Relaxed structures from a DFT study of these cases:
- dichlorobis(cyclopentadienyl)hafnium adsorbed on a full inhibitor layer of acetic acid (bound by AcOH + NH2* → C2H3O2* + NH3; 4.3 per nm²) on amorphous Si3N4 with 4.3 NH2 and 4.3 NH per nm²
- the reaction [C2H3O2]* + HfCp2Cl2 → Cl* + [C2H3O2]Hf(C5H5)2Cl (HfCp2Cl2 = dichlorobis(cyclopentadienyl)hafnium) at a full inhibitor layer of acetic acid (bound by AcOH + NH2* → C2H3O2* + NH3; 4.3 per nm²) on amorphous Si3N4 with 4.3 NH2 and 4.3 NH per nm²
- the reaction N-H* + HfCp2Cl2 → N-Hf(C5H5)2Cl* + HCl (HfCp2Cl2 = dichlorobis(cyclopentadienyl)hafnium) at a full inhibitor layer of acetic acid (bound by AcOH + NH2* → C2H3O2* + NH3; 4.3 per nm²) on amorphous Si3N4 with 4.3 NH2 and 4.3 NH per nm²
- dichlorobis(cyclopentadienyl)hafnium adsorbed on a full inhibitor layer of acetic acid (bound by AcOH + NH2* → C2H3O2* + NH3; 4.3 per nm²), less one molecule per cell, on amorphous Si3N4 with 4.3 NH2 and 4.3 NH per nm²
- the reaction [C2H3O2]* + HfCp2Cl2 → Cl* + [C2H3O2]Hf(C5H5)2Cl (HfCp2Cl2 = dichlorobis(cyclopentadienyl)hafnium) at a full inhibitor layer of acetic acid (bound by AcOH + NH2* → C2H3O2* + NH3; 4.3 per nm²), less one molecule per cell, on amorphous Si3N4 with 4.3 NH2 and 4.3 NH per nm²
- the reaction N-H* + HfCp2Cl2 → N-Hf(C5H5)2Cl* + HCl (HfCp2Cl2 = dichlorobis(cyclopentadienyl)hafnium) at a full inhibitor layer of acetic acid (bound by AcOH + NH2* → C2H3O2* + NH3; 4.3 per nm²), less one molecule per cell, on amorphous Si3N4 with 4.3 NH2 and 4.3 NH per nm²

They can include metastable forms and reference structures, such as a clean host or a free molecule. Learned potentials proposed many of the starting structures, and made any amorphous part.

A slab (C10H33N41O10Si31), relaxed in r2SCAN+rVV10 with the first 39 atoms held:
125
Lattice="10.7284 0 0 0.5929 10.8538 0 0 0 25" pbc="T T F"
H 2.188 4.547 6
H 5.754 2.33 6.18
H 10.494 4.261 6.169
H 3.997 7.335 6.398
H 6.981 8.052 6.418
H 3.483 2.948 6.589
H 6.258 10.457 6.727
H 5.228 4.859 6.786
Si 1.007 4.577 6.898
H 1.956 8.568 7.009
H 10.335 1.802 7.179
N 3.734 6.919 7.282
Si 5.192 1.868 7.478
N 3.711 2.662 7.536
N 8.811 6.255 7.483
H 2.967 10.382 7.474
N 5.474 0.144 7.553
H 8.732 0.884 7.606
H 11.187 8.916 7.608
N 0.959 6.191 7.706
Si 7.428 7.49 7.714
N 8.138 0.096 7.828
Si 4.791 5.75 7.882
Si 2.231 7.385 7.867
N 10.335 8.554 8.019
N 1.193 3.546 8.275
Si 10.277 6.88 8.401
N 3.258 10.443 8.433
Si 10.619 2.415 8.501
N 6.178 6.616 8.522
Si 6.697 0.455 8.707
N 6.376 2.136 8.839
Si 2.889 3.427 8.774
Si 9.291 9.658 8.783
Si 8.696 4.95 8.914
N 7.897 8.588 8.904
N 9.094 3.269 8.985
N 3.942 4.813 9.137
N 2.371 7.853 9.543
Si 2.27 0.8 9.611
N 0.55 1.144 9.557
Si 3.478 9.261 9.636
Si 7.491 3.037 9.833
N 9.806 5.952 9.789
N 7.268 4.742 9.879
N 3.085 2.27 10
N 4.976 8.645 10.022
Si 6.633 8.923 10.031
Si 6.414 6.198 10.216
N 7.106 10.534 10.335
N 9.649 10.544 10.299
Si 3.919 5.09 10.829
N 3.423 10.567 10.804
Si 10.536 0.26 10.885
Si 1.957 7.072 11.11
N 7.016 7.596 11.088
N 4.997 6.289 11.227
N 2.287 5.335 11.28
N 7.771 2.484 11.471
Si 10.014 5.758 11.461
Si 8.434 10.332 11.493
Si 3.665 2.461 11.62
N 4.653 3.805 11.647
Si 4.706 7.939 11.633
N 0.967 9.676 11.595
N 11.102 7.058 11.756
N 10.488 4.111 11.869
N 3.034 7.996 12.143
N 4.75 1.266 12.189
Si 4.383 10.707 12.25
N 10.498 1.36 12.254
Si 9.424 2.746 12.274
Si 1.432 4.24 12.35
N 8.96 8.863 12.317
Si 10.634 8.579 12.433
Si 6.453 1.727 12.509
N 8.678 6.012 12.478
Si 7.936 7.514 12.492
N 2.221 2.709 12.576
H 4.898 4.127 12.581
N 5.273 9.28 12.608
Si 2.138 9.364 12.836
N 7.392 0.371 12.875
Si 1.281 1.386 13.197
N 2.943 10.839 13.299
H 8.673 5.49 13.363
H 5.554 9.145 13.57
H 7.897 10.701 13.733
O 6.251 2.746 13.84
O 9.038 2.804 13.885
O 1.28 4.961 13.868
O 7.022 7.56 13.909
N 0.855 8.839 13.868
O 3.469 5.262 14.245
C 2.314 5.397 14.595
H 0.881 8.201 14.648
O 0.826 1.775 14.736
O 8.497 4.708 14.94
C 5.726 2.24 14.979
C 8.78 3.53 14.964
O 5.552 1.05 15.14
C 7.662 7.573 15.105
O 8.859 7.692 15.196
H 4.48 3.811 15.623
H 3.09 0.408 15.86
C 1.543 1.848 15.887
C 1.897 6.043 15.88
H 0.844 6.32 15.869
C 5.381 3.299 15.971
H 6.167 4.053 16.011
H 5.974 6.673 16.04
H 8.701 1.683 16.063
H 2.538 6.901 16.081
H 2.086 10.572 16.122
C 8.885 2.743 16.232
C 6.704 7.456 16.247
H 6.156 8.397 16.347
C 2.136 0.562 16.371
O 1.626 2.895 16.477
H 9.908 2.863 16.596
H 2.043 5.309 16.675
H 5.2 2.853 16.945
H 8.212 3.153 16.981
H 7.246 7.256 17.166
H 2.313 0.633 17.441

A slab (C20Cl2H43HfN41O10Si31), relaxed in r2SCAN+rVV10 with the first 39 atoms held:
148
Lattice="10.7284 0 0 0.5929 10.8538 0 0 0 27.5" pbc="T T F"
H 2.188 4.547 6
H 5.754 2.33 6.18
H 10.494 4.261 6.169
H 3.997 7.335 6.398
H 6.981 8.052 6.417
H 3.483 2.948 6.589
H 6.258 10.457 6.727
H 5.228 4.859 6.786
Si 1.007 4.577 6.898
H 1.956 8.568 7.009
H 10.335 1.802 7.178
N 3.734 6.919 7.282
Si 5.192 1.868 7.478
N 3.711 2.662 7.536
N 8.811 6.255 7.483
H 2.967 10.382 7.474
N 5.474 0.144 7.553
H 8.732 0.884 7.605
H 11.187 8.916 7.608
N 0.959 6.191 7.706
Si 7.428 7.49 7.714
N 8.138 0.096 7.828
Si 4.791 5.75 7.882
Si 2.231 7.385 7.867
N 10.335 8.554 8.019
N 1.193 3.546 8.275
Si 10.277 6.88 8.401
N 3.258 10.443 8.433
Si 10.619 2.415 8.501
N 6.178 6.616 8.522
Si 6.697 0.455 8.707
N 6.376 2.136 8.839
Si 2.889 3.427 8.774
Si 9.291 9.658 8.783
Si 8.696 4.95 8.914
N 7.897 8.588 8.904
N 9.094 3.269 8.985
N 3.942 4.813 9.137
N 2.371 7.853 9.543
N 0.554 1.123 9.527
Si 2.28 0.801 9.612
Si 3.484 9.264 9.643
Si 7.49 3.042 9.82
N 9.802 5.955 9.781
N 7.264 4.744 9.874
N 3.09 2.271 10.004
N 4.981 8.65 10.047
Si 6.64 8.919 10.045
Si 6.41 6.204 10.221
N 7.104 10.536 10.346
N 9.638 10.525 10.295
Si 10.545 0.209 10.836
Si 3.921 5.102 10.83
N 3.43 10.573 10.815
Si 1.948 7.09 11.116
N 7.039 7.587 11.096
N 4.995 6.304 11.236
N 2.288 5.356 11.269
N 7.806 2.485 11.449
Si 10.015 5.752 11.44
Si 8.43 10.333 11.508
Si 3.67 2.467 11.632
N 4.654 3.811 11.635
N 0.963 9.638 11.571
Si 4.681 7.953 11.662
N 10.507 4.109 11.819
N 11.09 7.043 11.766
Si 9.465 2.72 12.147
N 4.753 1.279 12.239
N 10.497 1.335 12.167
N 3.015 8.014 12.156
Si 1.446 4.268 12.338
N 8.953 8.864 12.335
Si 4.368 10.723 12.286
N 8.649 5.96 12.449
Si 10.623 8.565 12.446
Si 6.468 1.761 12.527
Si 7.942 7.501 12.512
N 2.204 2.726 12.553
H 4.909 4.119 12.572
N 5.249 9.283 12.657
N 7.408 0.4 12.885
Si 2.109 9.39 12.857
Si 1.25 1.427 13.143
N 2.286 0.039 13.298
H 8.813 5.536 13.355
H 5.452 9.128 13.642
O 6.327 2.904 13.726
H 7.964 10.782 13.779
O 9.238 2.93 13.862
O 1.28 4.916 13.883
N 0.828 8.863 13.858
O 7.132 7.556 13.99
O 3.49 5.227 14.116
O 0.462 2.024 14.567
C 2.38 5.279 14.596
C 10.115 2.679 14.772
H 0.828 8.45 14.776
O 9.139 7.263 14.943
C 6.464 2.703 15.065
C 7.937 7.405 15.079
H 4.588 0.034 15.205
H 10.154 10.51 15.343
H 6.74 4.771 15.433
H 3.574 8.73 15.398
O 6.826 1.647 15.521
H 5.101 4.187 15.683
C 6.154 3.94 15.832
H 10.009 4.322 16.023
C 2.06 5.7 15.987
H 1.102 6.216 16.044
C 5.106 10.211 16.041
Cl 3.046 2.07 16.091
C 9.875 3.237 16.112
C 4.272 9.08 16.144
H 6.241 7.001 16.307
O 1.869 10.314 16.305
H 8.841 3.055 16.404
H 2.859 6.323 16.381
C 7.229 7.45 16.373
C 10.231 10.682 16.418
H 2.005 4.786 16.589
H 7.06 8.502 16.636
H 8.948 0.601 16.749
C 0.325 0.122 16.811
H 10.572 2.818 16.835
H 6.358 3.793 16.889
H 9.959 9.746 16.916
H 7.84 6.993 17.147
C 5.754 10.4 17.284
H 5.882 0.32 17.494
C 4.378 8.582 17.456
O 0.592 0.977 17.701
Hf 2.76 0.154 17.919
H 3.819 7.766 17.88
C 5.298 9.384 18.162
H 4.647 2.694 18.411
H 2.013 3.04 18.749
C 4.011 2.1 19.045
Cl 1.918 9.26 19.093
C 2.618 2.288 19.229
H 5.612 9.221 19.181
C 4.4 0.99 19.813
H 5.399 0.588 19.879
C 2.152 1.274 20.082
C 3.254 0.453 20.426
H 1.126 1.099 20.363
H 3.8 10.419 21.036

A slab (C8ClH30N41O8Si31), relaxed in r2SCAN+rVV10 with the first 39 atoms held:
119
Lattice="10.7284 0 0 0.5929 10.8538 0 0 0 27.5" pbc="T T F"
H 2.188 4.547 6
H 5.754 2.33 6.18
H 10.494 4.261 6.169
H 3.997 7.335 6.398
H 6.981 8.052 6.417
H 3.483 2.948 6.589
H 6.258 10.457 6.727
H 5.228 4.859 6.786
Si 1.007 4.577 6.898
H 1.956 8.568 7.009
H 10.335 1.802 7.178
N 3.734 6.919 7.282
Si 5.192 1.868 7.478
N 3.711 2.662 7.536
N 8.811 6.255 7.483
H 2.967 10.382 7.474
N 5.474 0.144 7.553
H 8.732 0.884 7.605
H 11.187 8.916 7.608
N 0.959 6.191 7.706
Si 7.428 7.49 7.714
N 8.138 0.096 7.828
Si 4.791 5.75 7.882
Si 2.231 7.385 7.867
N 10.335 8.554 8.019
N 1.193 3.546 8.275
Si 10.277 6.88 8.401
N 3.258 10.443 8.433
Si 10.619 2.415 8.501
N 6.178 6.616 8.522
Si 6.697 0.455 8.707
N 6.376 2.136 8.839
Si 2.889 3.427 8.774
Si 9.291 9.658 8.783
Si 8.696 4.95 8.914
N 7.897 8.588 8.904
N 9.094 3.269 8.985
N 3.942 4.813 9.137
N 2.371 7.853 9.543
N 0.547 1.128 9.532
Si 2.266 0.801 9.612
Si 3.478 9.268 9.64
Si 7.492 3.037 9.829
N 9.791 5.961 9.79
N 7.269 4.741 9.885
N 3.1 2.26 9.987
N 4.975 8.645 10.036
Si 6.636 8.917 10.038
Si 6.41 6.198 10.214
N 7.104 10.532 10.344
N 9.65 10.526 10.31
Si 3.915 5.096 10.829
N 3.406 10.568 10.817
Si 10.551 0.255 10.888
Si 1.941 7.078 11.101
N 7.05 7.578 11.074
N 4.997 6.296 11.237
N 2.274 5.345 11.252
N 7.788 2.48 11.465
Si 9.994 5.759 11.455
Si 8.431 10.341 11.505
Si 3.639 2.458 11.622
N 4.635 3.802 11.642
Si 4.671 7.945 11.642
N 0.944 9.654 11.603
N 10.465 4.121 11.838
N 11.083 7.049 11.751
N 3.009 7.993 12.15
N 4.723 1.27 12.23
N 10.538 1.361 12.208
Si 9.478 2.696 12.178
Si 1.415 4.24 12.294
Si 4.345 10.71 12.284
Si 10.612 8.566 12.429
N 8.931 8.866 12.375
Si 6.441 1.747 12.51
N 2.155 2.713 12.491
N 8.68 6.011 12.522
Si 7.91 7.505 12.509
H 4.878 4.111 12.58
N 5.255 9.279 12.617
N 7.396 0.399 12.89
Si 2.101 9.358 12.851
N 2.9 10.808 13.334
Si 1.362 1.445 13.421
H 8.743 5.54 13.418
H 5.501 9.134 13.587
H 7.8 10.696 13.712
O 6.28 2.836 13.781
O 1.278 4.916 13.846
O 9.166 2.844 13.885
O 6.969 7.568 13.905
N 0.824 8.794 13.877
O 3.462 5.346 14.151
C 2.326 5.306 14.579
H 0.917 8.116 14.618
O 10.786 1.477 14.685
C 9.713 2.125 14.807
C 5.943 2.382 15.013
C 7.048 6.845 15.043
O 5.94 1.202 15.283
Cl 2.532 2.139 15.278
O 7.96 6.093 15.297
H 4.973 6.723 15.405
H 4.814 4.08 15.552
C 5.865 7.089 15.923
C 5.642 3.495 15.956
H 6.507 4.159 16.018
C 1.943 5.662 15.981
H 0.94 6.084 16.027
H 8.184 1.4 16.051
C 9.034 2.087 16.121
H 5.739 8.158 16.099
H 8.636 3.074 16.351
H 2.675 6.336 16.42
H 1.937 4.727 16.548
H 9.719 1.744 16.89
H 5.381 3.094 16.932
H 5.987 6.565 16.867

A molecule (C12ClH13HfO2), relaxed in r2SCAN+rVV10:
29
C12ClH13HfO2
C -3.034 -0.206 -2.26
C -1.844 -0.226 -1.359
O -1.482 -1.306 -0.795
O -1.167 0.813 -1.124
H -3.176 0.778 -2.696
H -3.918 -0.493 -1.688
H -2.907 -0.955 -3.042
Hf 0.218 -0.391 0.278
C 1.752 -1.217 -1.552
C 1.394 0.1 -1.902
C 1.916 0.977 -0.924
C 2.645 0.194 0.009
C 2.539 -1.155 -0.375
H 1.458 -2.119 -2.065
H 0.776 0.392 -2.735
H 1.79 2.049 -0.903
H 3.186 0.561 0.867
H 2.944 -1.999 0.155
C -0.834 -0.304 2.567
C 0.517 0.102 2.703
C 0.661 1.35 2.051
C -0.574 1.686 1.469
C -1.501 0.659 1.792
H -1.25 -1.229 2.929
H 1.289 -0.446 3.221
H 1.565 1.935 1.989
H -0.778 2.549 0.856
H -2.532 0.617 1.475
Cl 0.348 -2.714 1.059

A slab (C18Cl2H42HfN42O8Si31), relaxed in r2SCAN+rVV10 with the first 39 atoms held:
144
Lattice="10.7284 0 0 0.5929 10.8538 0 0 0 27.5" pbc="T T F"
H 2.188 4.547 6
H 5.754 2.33 6.18
H 10.494 4.261 6.169
H 3.997 7.335 6.398
H 6.981 8.052 6.417
H 3.483 2.948 6.589
H 6.258 10.457 6.727
H 5.228 4.859 6.786
Si 1.007 4.577 6.898
H 1.956 8.568 7.009
H 10.335 1.802 7.178
N 3.734 6.919 7.282
Si 5.192 1.868 7.478
N 3.711 2.662 7.536
N 8.811 6.255 7.483
H 2.967 10.382 7.474
N 5.474 0.144 7.553
H 8.732 0.884 7.605
H 11.187 8.916 7.608
N 0.959 6.191 7.706
Si 7.428 7.49 7.714
N 8.138 0.096 7.828
Si 4.791 5.75 7.882
Si 2.231 7.385 7.867
N 10.335 8.554 8.019
N 1.193 3.546 8.275
Si 10.277 6.88 8.401
N 3.258 10.443 8.433
Si 10.619 2.415 8.501
N 6.178 6.616 8.522
Si 6.697 0.455 8.707
N 6.376 2.136 8.839
Si 2.889 3.427 8.774
Si 9.291 9.658 8.783
Si 8.696 4.95 8.914
N 7.897 8.588 8.904
N 9.094 3.269 8.985
N 3.942 4.813 9.137
N 2.371 7.853 9.543
Si 2.261 0.797 9.613
N 0.54 1.139 9.56
Si 3.483 9.261 9.635
Si 7.496 3.031 9.832
N 9.798 5.96 9.785
N 7.271 4.74 9.886
N 3.08 2.267 9.998
N 4.979 8.64 10.025
Si 6.639 8.918 10.038
Si 6.423 6.199 10.214
N 7.105 10.531 10.347
N 9.644 10.513 10.316
Si 3.932 5.094 10.829
N 3.416 10.564 10.808
Si 10.525 0.258 10.894
Si 1.962 7.076 11.107
N 7.047 7.586 11.081
N 5.011 6.292 11.238
N 2.307 5.346 11.289
N 7.771 2.452 11.448
Si 10.027 5.747 11.449
Si 8.428 10.325 11.517
Si 3.666 2.457 11.615
N 4.658 3.799 11.635
Si 4.7 7.943 11.638
N 0.962 9.672 11.604
N 11.103 7.054 11.738
N 10.522 4.106 11.801
N 3.032 7.998 12.148
N 4.741 1.265 12.202
N 10.485 1.356 12.263
Si 9.42 2.773 12.3
Si 1.437 4.236 12.32
Si 4.37 10.709 12.257
Si 10.632 8.564 12.426
N 8.95 8.849 12.377
Si 6.449 1.73 12.484
N 8.715 6.006 12.513
Si 7.929 7.485 12.511
N 2.222 2.707 12.567
H 4.928 4.104 12.566
N 5.268 9.287 12.603
Si 2.13 9.365 12.849
N 7.392 0.383 12.896
Si 1.273 1.392 13.19
H 8.613 5.342 13.279
N 2.929 10.843 13.31
H 5.596 9.162 13.551
O 6.28 2.804 13.771
H 7.874 10.719 13.758
N 9.024 3.272 13.89
O 1.269 4.912 13.87
O 6.935 7.557 13.862
N 0.85 8.809 13.861
O 3.447 5.201 14.323
H 9.826 3.6 14.416
H 8.512 2.627 14.474
C 2.281 5.318 14.649
O 0.736 1.795 14.71
H 0.926 8.245 14.693
C 5.994 2.359 15.013
H 3.28 2.588 15.04
C 7.037 6.942 15.066
H 10.482 10.757 15.062
O 5.791 1.19 15.254
O 8 6.3 15.4
H 4.95 6.732 15.376
H 3.096 0.985 15.728
H 5.199 4.184 15.731
H 9.208 8.507 15.737
C 1.357 2.2 15.84
C 9.751 10.664 15.847
C 2.837 2.035 15.872
H 0.806 6.281 15.89
C 5.81 7.173 15.89
C 5.983 3.474 16.007
H 6.93 4.018 15.96
C 1.815 5.878 15.956
H 5.624 8.245 15.987
C 9.074 9.476 16.194
H 2.511 6.63 16.323
O 0.695 2.667 16.737
H 1.775 5.058 16.681
C 8.764 0.824 16.75
H 9.149 1.833 16.761
H 3.235 2.398 16.816
H 5.928 6.723 16.872
Cl 1.896 9.734 16.866
H 5.809 3.085 17.006
C 8.232 9.761 17.302
C 7.806 0.266 17.636
H 7.605 9.051 17.819
Hf 10.583 10.019 18.131
H 7.295 0.79 18.428
Cl 10.28 7.693 18.654
H 1.525 1.226 18.824
H 9.781 2.135 19.136
C 0.749 0.736 19.39
C 10.161 1.21 19.54
H 2.311 9.704 20.082
C 1.441 10.342 20.055
C 9.435 0.25 20.296
H 8.401 0.32 20.593
C 10.914 10.053 20.627
H 10.656 9.159 21.17

A slab (C18Cl2H42HfN42O8Si31), relaxed in r2SCAN+rVV10 with the first 39 atoms held:
144
Lattice="10.7284 0 0 0.5929 10.8538 0 0 0 27.5" pbc="T T F"
H 2.188 4.547 6
H 5.754 2.33 6.18
H 10.494 4.261 6.169
H 3.997 7.335 6.398
H 6.981 8.052 6.417
H 3.483 2.948 6.589
H 6.258 10.457 6.727
H 5.228 4.859 6.786
Si 1.007 4.577 6.898
H 1.956 8.568 7.009
H 10.335 1.802 7.178
N 3.734 6.919 7.282
Si 5.192 1.868 7.478
N 3.711 2.662 7.536
N 8.811 6.255 7.483
H 2.967 10.382 7.474
N 5.474 0.144 7.553
H 8.732 0.884 7.605
H 11.187 8.916 7.608
N 0.959 6.191 7.706
Si 7.428 7.49 7.714
N 8.138 0.096 7.828
Si 4.791 5.75 7.882
Si 2.231 7.385 7.867
N 10.335 8.554 8.019
N 1.193 3.546 8.275
Si 10.277 6.88 8.401
N 3.258 10.443 8.433
Si 10.619 2.415 8.501
N 6.178 6.616 8.522
Si 6.697 0.455 8.707
N 6.376 2.136 8.839
Si 2.889 3.427 8.774
Si 9.291 9.658 8.783
Si 8.696 4.95 8.914
N 7.897 8.588 8.904
N 9.094 3.269 8.985
N 3.942 4.813 9.137
N 2.371 7.853 9.543
Si 2.258 0.796 9.616
N 0.538 1.145 9.572
Si 3.478 9.264 9.642
Si 7.493 3.031 9.837
N 9.8 5.958 9.78
N 7.275 4.742 9.894
N 3.086 2.261 9.986
N 4.978 8.654 10.044
Si 6.638 8.919 10.037
Si 6.418 6.199 10.214
N 7.11 10.529 10.342
N 9.65 10.518 10.316
Si 3.936 5.086 10.83
N 3.401 10.564 10.815
Si 10.521 0.272 10.911
Si 1.972 7.065 11.102
N 7.034 7.587 11.086
N 5.006 6.291 11.235
N 2.308 5.337 11.278
Si 10.037 5.752 11.441
N 7.763 2.455 11.461
Si 8.431 10.323 11.513
Si 3.667 2.448 11.602
N 4.662 3.79 11.633
Si 4.701 7.941 11.649
N 11.112 7.056 11.719
N 0.948 9.699 11.658
N 10.525 4.11 11.791
N 3.03 7.992 12.145
N 4.738 1.248 12.167
N 10.468 1.374 12.285
Si 9.411 2.793 12.292
Si 1.442 4.226 12.31
Si 4.358 10.701 12.269
Si 10.636 8.551 12.426
N 8.957 8.844 12.359
Si 6.438 1.702 12.485
N 2.218 2.69 12.543
N 8.747 6.034 12.519
Si 7.924 7.499 12.509
H 4.898 4.098 12.574
N 5.262 9.275 12.641
N 7.384 0.36 12.901
Si 2.132 9.341 12.874
Si 1.275 1.398 13.203
H 8.53 5.282 13.172
N 2.915 10.834 13.329
H 5.391 9.151 13.639
H 7.763 10.616 13.699
O 6.266 2.743 13.811
N 9.004 3.352 13.86
O 1.306 4.867 13.875
O 7.008 7.407 13.905
N 0.865 8.706 13.88
O 3.515 4.96 14.266
H 8.275 2.938 14.416
H 9.775 3.687 14.423
H 9.289 0.673 14.533
H 1.049 7.923 14.494
C 2.377 4.991 14.682
O 0.926 1.894 14.753
O 5.408 1.071 15.035
C 5.738 2.229 14.953
C 7.159 8.027 15.096
O 7.513 9.18 15.193
H 10.95 10.381 15.273
C 9.828 0.468 15.459
H 5.099 4.109 15.697
C 10.811 1.547 15.751
C 5.66 3.241 16.048
Cl 3.424 8.418 15.96
C 1.989 5.122 16.117
H 5.761 6.83 16.143
H 1.165 5.83 16.219
H 7.413 6.227 16.19
C 6.806 7.134 16.238
H 9.129 0.353 16.284
H 3.116 0.728 16.301
H 6.668 3.58 16.3
H 1.621 4.148 16.458
H 2.839 5.442 16.714
H 0.523 8.49 16.747
O 0.184 2.117 16.814
H 5.192 2.8 16.925
H 5.908 10.187 16.884
H 6.95 7.643 17.186
C 3.443 0.466 17.297
C 5.203 10.569 17.606
C 0.812 8.639 17.776
H 11.313 10.845 18.026
Hf 3.226 9.17 18.26
C 0.856 9.886 18.439
C 2.79 0.78 18.505
H 1.38 6.594 18.462
H 1.876 1.347 18.591
C 1.259 7.644 18.674
C 5.264 10.424 19.005
Cl 4.525 7.382 19.217
C 3.535 0.201 19.568
H 6.018 9.88 19.552
C 1.306 9.652 19.766
C 1.553 8.273 19.908
H 1.434 10.404 20.528
H 3.302 0.265 20.619
H 1.938 7.781 20.788

A slab (C18Cl2H42HfN42O8Si31), relaxed in r2SCAN+rVV10 with the first 39 atoms held:
144
Lattice="10.7284 0 0 0.5929 10.8538 0 0 0 27.5" pbc="T T F"
H 2.188 4.547 6
H 5.754 2.33 6.18
H 10.494 4.261 6.169
H 3.997 7.335 6.398
H 6.981 8.052 6.417
H 3.483 2.948 6.589
H 6.258 10.457 6.727
H 5.228 4.859 6.786
Si 1.007 4.577 6.898
H 1.956 8.568 7.009
H 10.335 1.802 7.178
N 3.734 6.919 7.282
Si 5.192 1.868 7.478
N 3.711 2.662 7.536
N 8.811 6.255 7.483
H 2.967 10.382 7.474
N 5.474 0.144 7.553
H 8.732 0.884 7.605
H 11.187 8.916 7.608
N 0.959 6.191 7.706
Si 7.428 7.49 7.714
N 8.138 0.096 7.828
Si 4.791 5.75 7.882
Si 2.231 7.385 7.867
N 10.335 8.554 8.019
N 1.193 3.546 8.275
Si 10.277 6.88 8.401
N 3.258 10.443 8.433
Si 10.619 2.415 8.501
N 6.178 6.616 8.522
Si 6.697 0.455 8.707
N 6.376 2.136 8.839
Si 2.889 3.427 8.774
Si 9.291 9.658 8.783
Si 8.696 4.95 8.914
N 7.897 8.588 8.904
N 9.094 3.269 8.985
N 3.942 4.813 9.137
N 2.371 7.853 9.543
Si 2.261 0.797 9.613
N 0.54 1.137 9.559
Si 3.482 9.261 9.635
Si 7.496 3.032 9.832
N 9.798 5.96 9.786
N 7.271 4.739 9.886
N 3.081 2.266 9.998
N 4.979 8.641 10.026
Si 6.639 8.918 10.038
Si 6.423 6.199 10.214
N 7.105 10.531 10.347
N 9.643 10.513 10.317
Si 3.932 5.095 10.828
N 3.416 10.564 10.807
Si 10.525 0.257 10.894
Si 1.961 7.076 11.108
N 7.048 7.586 11.08
N 5.011 6.292 11.238
N 2.306 5.346 11.29
N 7.772 2.453 11.448
Si 10.026 5.747 11.45
Si 8.427 10.326 11.519
Si 3.666 2.457 11.615
N 4.658 3.799 11.634
Si 4.699 7.942 11.638
N 0.961 9.671 11.606
N 11.102 7.054 11.741
N 10.52 4.106 11.802
N 3.032 7.997 12.149
N 4.741 1.265 12.203
N 10.486 1.355 12.262
Si 9.42 2.772 12.3
Si 1.436 4.236 12.319
Si 4.371 10.709 12.256
Si 10.631 8.564 12.429
N 8.948 8.85 12.381
Si 6.45 1.732 12.484
N 8.714 6.006 12.513
Si 7.927 7.485 12.511
N 2.223 2.707 12.567
H 4.928 4.105 12.566
N 5.269 9.287 12.602
Si 2.131 9.364 12.85
N 7.393 0.386 12.897
Si 1.274 1.392 13.189
H 8.615 5.345 13.282
N 2.931 10.842 13.31
H 5.585 9.159 13.554
O 6.277 2.811 13.767
H 7.871 10.721 13.758
N 9.025 3.262 13.894
O 1.267 4.912 13.87
O 6.928 7.551 13.859
N 0.851 8.807 13.862
O 3.443 5.201 14.329
H 9.828 3.598 14.415
H 8.533 2.602 14.478
O 0.74 1.794 14.712
C 2.276 5.321 14.651
H 0.928 8.242 14.694
C 6.008 2.372 15.015
H 3.288 2.587 15.034
C 7.037 6.945 15.066
H 10.495 10.751 15.077
O 5.823 1.203 15.268
O 8.009 6.317 15.403
H 4.95 6.728 15.376
H 3.103 0.975 15.703
H 5.199 4.195 15.723
C 1.368 2.193 15.839
H 9.248 8.49 15.761
C 2.849 2.024 15.863
H 6.935 4.046 15.941
H 0.788 6.259 15.894
C 5.809 7.169 15.89
C 9.774 10.651 15.871
C 5.993 3.495 16
C 1.807 5.88 15.957
H 5.62 8.241 15.99
C 9.113 9.456 16.223
H 2.489 6.651 16.312
O 0.714 2.661 16.74
H 1.793 5.066 16.688
C 8.789 0.805 16.782
H 9.162 1.819 16.789
H 3.253 2.374 16.809
Cl 1.933 9.727 16.849
H 5.927 6.718 16.872
H 5.829 3.112 17.003
C 8.282 9.73 17.34
C 7.848 0.234 17.679
H 7.667 9.011 17.861
Hf 10.64 10.011 18.145
H 7.338 0.753 18.476
Cl 10.361 7.686 18.679
H 1.63 1.169 18.815
H 9.908 2.135 19.134
C 0.847 0.701 19.389
C 10.269 1.203 19.541
H 2.372 9.651 20.08
C 1.516 10.308 20.058
C 9.528 0.263 20.309
H 8.499 0.36 20.617
C 10.987 10.051 20.642
H 10.715 9.166 21.194
